Relaxed crystal structures

NaLuBr4 (P2/c), relaxed in r2SCAN+rVV10:
{"group": "P2/c", "cell": {"a": 6.542, "b": 8.005, "c": 6.989, "beta": 91.86}, "sites": [["Na", "2e", 0, 0.1395, 0.25], ["Lu", "2f", 0.5, 0.6481, 0.25], ["Br", "4g", 0.2519, 0.1251, 0.5918], ["Br", "4g", 0.2657, 0.394, 0.0681]]}

LuAgBr4 (P2/c), relaxed in r2SCAN+rVV10:
{"group": "P2/c", "cell": {"a": 6.429, "b": 7.948, "c": 6.887, "beta": 93.12}, "sites": [["Ag", "2e", 0, 0.1384, 0.25], ["Lu", "2f", 0.5, 0.6461, 0.25], ["Br", "4g", 0.2496, 0.1216, 0.5832], ["Br", "4g", 0.2599, 0.3915, 0.0661]]}

LiLuI4 (P2/c), relaxed in r2SCAN+rVV10:
{"group": "P2/c", "cell": {"a": 6.86, "b": 8.494, "c": 7.355, "beta": 92.76}, "sites": [["Li", "2e", 0, 0.1023, 0.25], ["Lu", "2f", 0.5, 0.6405, 0.25], ["I", "4g", 0.2454, 0.1223, 0.5778], ["I", "4g", 0.2552, 0.3831, 0.0718]]}

LiLuI4 (P2/c), relaxed in r2SCAN:
{"group": "P2/c", "cell": {"a": 7.186, "b": 8.725, "c": 7.502, "beta": 99.05}, "sites": [["Li", "2e", 0, 0.045, 0.25], ["Lu", "2f", 0.5, 0.6313, 0.25], ["I", "4g", 0.2454, 0.1278, 0.5696], ["I", "4g", 0.2664, 0.3851, 0.0437]]}

LiLuBr4 (P2/c), relaxed in r2SCAN+rVV10:
{"group": "P2/c", "cell": {"a": 6.301, "b": 7.787, "c": 6.803, "beta": 92.25}, "sites": [["Li", "2e", 0, 0.1098, 0.25], ["Lu", "2f", 0.5, 0.6492, 0.25], ["Br", "4g", 0.2411, 0.1193, 0.5772], ["Br", "4g", 0.257, 0.3852, 0.0742]]}

LiLuBr2Cl2 (P2/c), relaxed in r2SCAN+rVV10:
{"group": "P2/c", "cell": {"a": 6.14, "b": 7.632, "c": 6.601, "beta": 90.31}, "sites": [["Li", "2e", 0, 0.1316, 0.25], ["Lu", "2f", 0.5, 0.6426, 0.25], ["Br", "4g", 0.2404, 0.122, 0.5749], ["Cl", "4g", 0.2657, 0.3916, 0.0759]]}

LiLuI2Br2 (P2/c), relaxed in r2SCAN+rVV10:
{"group": "P2/c", "cell": {"a": 6.647, "b": 8.352, "c": 7.043, "beta": 91.37}, "sites": [["Li", "2e", 0, 0.1135, 0.25], ["Lu", "2f", 0.5, 0.6261, 0.25], ["I", "4g", 0.2456, 0.129, 0.5747], ["Br", "4g", 0.2664, 0.3928, 0.0684]]}

LiLuF4 (I41/a), relaxed in r2SCAN+rVV10:
{"group": "I4_1/a", "origin": 1, "cell": {"a": 5.083, "c": 10.482}, "sites": [["Li", "4a", 0, 0, 0], ["Lu", "4b", 0, 0, 0.5], ["F", "16f", 0.2817, 0.1662, 0.081]]}

LuSF (P63/mmc), relaxed in r2SCAN+rVV10:
{"group": "P6_3/mmc", "cell": {"a": 3.946, "c": 16.35}, "sites": [["Lu", "2a", 0, 0, 0], ["Lu", "2c", "1/3", "2/3", 0.25], ["S", "4f", "1/3", "2/3", 0.0864], ["F", "2b", 0, 0, 0.25], ["F", "2d", "1/3", "2/3", 0.75]]}
